Relaxed surfaces of Sc2WB6 (P6/mmm)

Miller indices refer to the conventional cell with roughly a = 5.3 Å, c = 3.4 Å. A slab's termination, or an adsorbate's site, needn't be the most stable one. Unless it was free, the lattice is the bulk crystal's, which may come from another functional.

A (11-21) slab (30 B, 10 Sc and 5 W atoms), relaxed in r2SCAN:
45
Lattice="6.32 0 0 -0.4458 6.3043 0 0 0 23.997" pbc="T T F"
B 3.465 3.719 7.523
B 5.906 1.705 7.57
B 1.284 6.011 7.57
Sc 5.91 4.052 7.665
Sc 3.625 6.181 7.665
W 1.838 1.972 8.035
B 0.194 0.208 8.094
B 4.259 2.318 8.062
B 2.011 4.412 8.062
B 3.501 1.465 9.526
B 1.215 3.596 9.526
B 5.256 5.64 9.533
Sc 5.872 1.779 9.935
W 3.583 3.846 9.892
Sc 1.361 5.983 9.935
B 5.999 4.222 10.229
B 3.788 6.282 10.229
B 1.974 2.119 10.253
B 5.264 3.427 11.627
B 3.048 5.493 11.627
B 1.202 1.29 11.695
Sc 3.632 1.611 11.998
Sc 1.351 3.736 11.998
W 5.428 5.826 11.998
B 3.781 4.058 12.302
B 6.039 1.92 12.37
B 1.489 6.159 12.37
B 3.008 3.228 13.744
B 5.303 1.126 13.768
B 0.749 5.37 13.768
W 1.399 1.502 14.105
Sc 5.431 3.568 14.062
Sc 3.176 5.669 14.062
B 3.768 1.752 14.471
B 1.481 3.882 14.471
B 5.601 6.011 14.464
B 2.971 0.936 15.935
B 0.724 3.03 15.935
B 4.789 5.139 15.903
W 3.145 3.375 15.962
Sc 5.393 1.295 16.332
Sc 0.912 5.471 16.332
B 5.397 3.643 16.427
B 3.253 5.641 16.427
B 1.518 1.629 16.474

A (10-10) slab (18 B, 6 Sc and 3 W atoms), relaxed in r2SCAN:
27
Lattice="3.3817 0 0 0 5.3392 0 0 0 27.2303" pbc="T T F"
Sc 0 0 7.29
B 1.691 1.86 7.53
B 1.691 3.479 7.53
B 1.691 0.899 8.951
W 0 2.67 9.022
B 1.691 4.44 8.951
Sc 0 0 10.515
B 1.691 1.787 10.512
B 1.691 3.552 10.512
B 1.691 0.878 12.09
Sc 0 2.67 12.089
B 1.691 4.461 12.09
W 0 0 13.615
B 1.691 1.758 13.615
B 1.691 3.581 13.615
B 1.691 0.878 15.14
Sc 0 2.67 15.141
B 1.691 4.461 15.14
Sc 0 0 16.715
B 1.691 1.787 16.718
B 1.691 3.552 16.718
W 0 2.67 18.208
B 1.691 0.899 18.28
B 1.691 4.44 18.28
B 1.691 1.86 19.701
B 1.691 3.479 19.701
Sc 0 0 19.941

A (10-11) slab (48 B, 16 Sc and 8 W atoms), relaxed in r2SCAN:
72
Lattice="6.32 0 0 1.8095 9.6789 0 0 0 25.8184" pbc="T T F"
B 4.363 6.952 7.67
B 3.632 8.544 7.674
Sc 5.942 8.635 7.835
Sc 1.869 3.842 7.876
B 3.523 5.574 8.338
B 4.25 4.061 8.44
B 2.062 8.804 8.36
B 5.89 0.661 8.462
W 1.841 0.765 8.967
W 5.806 5.744 8.972
B 3.496 2.592 9.142
B 4.267 1 9.167
B 1.915 5.839 9.196
B 7.527 7.424 9.228
Sc 5.878 2.742 9.655
Sc 3.574 7.555 9.794
B 1.974 2.862 10.104
B 1.194 4.501 10.125
B 6.055 7.729 10.18
B 5.313 9.353 10.158
Sc 3.584 4.632 10.659
Sc 7.688 9.453 10.671
B 1.22 1.55 11.078
B 6.022 4.762 11.082
B 5.278 6.382 11.088
B 3.786 9.629 11.085
W 3.59 1.674 11.439
W 1.292 6.494 11.501
B 5.996 1.833 12.01
B 5.251 3.404 12.006
B 3.736 6.668 12.034
B 3.007 8.261 12.035
Sc 1.364 3.572 12.445
Sc 5.434 8.434 12.456
B 5.265 0.537 12.914
B 3.783 3.679 12.905
B 3.003 5.354 12.905
B 7.854 8.541 12.913
Sc 1.364 0.644 13.373
Sc 5.422 5.462 13.363
B 3.797 0.812 13.813
B 3.052 2.383 13.808
B 1.53 5.635 13.783
B 7.121 7.227 13.784
W 3.245 7.401 14.317
W 5.457 2.542 14.38
B 1.508 2.666 14.741
B 7.071 4.266 14.733
B 5.579 7.513 14.73
B 4.835 9.133 14.737
Sc 3.169 4.443 15.147
Sc 7.273 9.263 15.159
B 4.802 6.166 15.639
B 0.754 1.354 15.715
B 5.544 4.542 15.661
B 3.343 9.394 15.694
Sc 7.283 6.34 16.025
Sc 3.169 1.474 16.163
B 3.33 6.471 16.59
B 2.622 8.057 16.623
B 5.551 1.625 16.677
B 4.78 3.216 16.652
W 5.05 8.151 16.847
W 0.886 3.452 16.851
B 4.797 0.155 17.379
B 3.157 3.556 17.356
B 2.475 5.091 17.458
B 7.334 8.321 17.48
Sc 0.859 0.374 17.942
Sc 4.915 5.26 17.984
B 7.225 5.351 18.144
B 6.494 6.944 18.149

A (30-32) slab (54 B, 18 Sc and 9 W atoms), relaxed in r2SCAN:
81
Lattice="5.3392 0 0 0 13.7275 0 0 0 24.0403" pbc="T T F"
Sc 0 7.117 7.366
Sc 0 11.719 7.365
B 0.811 0.386 7.56
B 4.528 0.386 7.56
B 0.819 4.769 7.563
B 4.52 4.769 7.563
B 0.868 9.52 7.598
B 4.472 9.52 7.598
W 0 2.539 7.81
Sc 2.67 1.486 8.51
Sc 2.67 6.036 8.498
B 1.783 8.385 8.506
B 3.556 8.385 8.506
B 1.797 12.919 8.494
B 3.542 12.919 8.494
B 1.772 3.772 8.557
B 3.567 3.772 8.557
W 2.67 10.674 8.686
B 0.876 7.279 9.718
B 4.463 7.279 9.718
B 0.9 11.889 9.69
B 4.439 11.889 9.69
Sc 0 0.427 9.812
B 0.899 2.73 9.795
B 4.44 2.73 9.795
W 0 4.959 9.797
Sc 0 9.581 9.803
B 1.784 10.837 10.847
B 3.555 10.837 10.847
W 2.67 13.043 10.793
B 1.804 1.65 10.922
B 3.535 1.65 10.922
Sc 2.67 3.97 10.875
B 1.758 6.254 10.851
B 3.581 6.254 10.851
Sc 2.67 8.527 10.86
B 0.925 0.634 12.02
B 4.414 0.634 12.02
Sc 0 2.92 12.05
B 0.882 5.228 12.003
B 4.457 5.228 12.003
W 0 7.498 12.02
B 0.882 9.767 12.037
B 4.457 9.767 12.037
Sc 0 12.075 11.991
B 1.804 13.346 13.118
B 3.535 13.346 13.118
W 2.67 1.952 13.248
B 1.784 4.158 13.193
B 3.555 4.158 13.193
Sc 2.67 6.468 13.18
B 1.758 8.741 13.189
B 3.581 8.741 13.189
Sc 2.67 11.026 13.165
Sc 0 0.841 14.228
Sc 0 5.414 14.237
W 0 10.036 14.243
B 0.899 12.265 14.246
B 4.44 12.265 14.246
B 0.876 7.717 14.322
B 4.463 7.717 14.322
B 0.9 3.107 14.35
B 4.439 3.107 14.35
W 2.67 4.321 15.355
B 1.797 2.076 15.547
B 3.542 2.076 15.547
B 1.783 6.61 15.534
B 3.556 6.61 15.534
Sc 2.67 8.959 15.542
B 1.772 11.223 15.484
B 3.567 11.223 15.484
Sc 2.67 13.509 15.531
W 0 12.456 16.231
B 0.868 5.475 16.443
B 4.472 5.475 16.443
B 0.811 0.882 16.481
B 4.528 0.882 16.481
B 0.819 10.227 16.477
B 4.52 10.227 16.477
Sc 0 3.277 16.675
Sc 0 7.878 16.674

A (21-31) slab (42 B, 14 Sc and 7 W atoms), relaxed in r2SCAN:
63
Lattice="6.32 0 0 1.3637 8.5083 0 0 0 25.7303" pbc="T T F"
B 5.572 0.23 7.639
Sc 1.822 0.783 7.649
B 4.246 1.007 7.99
B 3.192 6.93 8.031
B 1.581 7.599 8.334
W 5.42 7.207 8.45
B 5.337 4.936 8.535
Sc 1.364 5.145 8.592
B 3.801 5.58 8.9
B 1.195 2.721 9.029
Sc 3.642 3.116 9.11
B 6.062 3.545 9.424
B 3.464 0.716 9.499
W 5.871 1.094 9.8
B 1.936 1.512 10.019
B 7.111 7.162 10.002
Sc 3.167 7.568 10.326
B 2.992 5.095 10.523
B 5.588 7.955 10.542
Sc 5.423 5.513 10.841
B 5.287 3.081 10.992
B 1.53 5.892 11.04
W 1.348 3.476 11.29
B 3.744 3.877 11.531
B 1.215 1.073 11.579
Sc 3.621 1.451 11.822
B 6.039 1.852 12.059
B 4.825 7.521 12.134
Sc 7.255 7.91 12.365
B 7.102 5.47 12.593
B 3.34 8.311 12.645
W 3.173 5.881 12.865
B 3.006 3.45 13.085
B 5.564 6.292 13.137
Sc 5.412 3.851 13.365
B 1.521 4.24 13.596
B 5.264 1.401 13.671
Sc 1.362 1.803 13.908
B 3.768 2.181 14.151
B 2.603 7.884 14.199
W 4.999 8.285 14.44
B 6.016 0.173 14.738
B 4.816 5.869 14.691
Sc 7.244 6.249 14.889
B 0.758 3.807 15.188
B 3.355 6.666 15.207
Sc 3.18 4.193 15.404
B 3.047 1.741 15.712
B 5.555 4.599 15.728
W 5.432 2.159 15.93
B 1.519 2.538 16.232
B 6.605 8.217 16.306
Sc 1.34 0.138 16.62
B 3.787 0.533 16.701
B 2.546 6.181 16.83
Sc 4.982 6.617 17.138
B 7.33 6.826 17.195
W 0.926 4.555 17.281
B 4.765 4.163 17.397
B 0.737 2.247 17.74
B 3.155 4.832 17.7
Sc 3.161 2.47 18.082
B 5.731 3.023 18.091
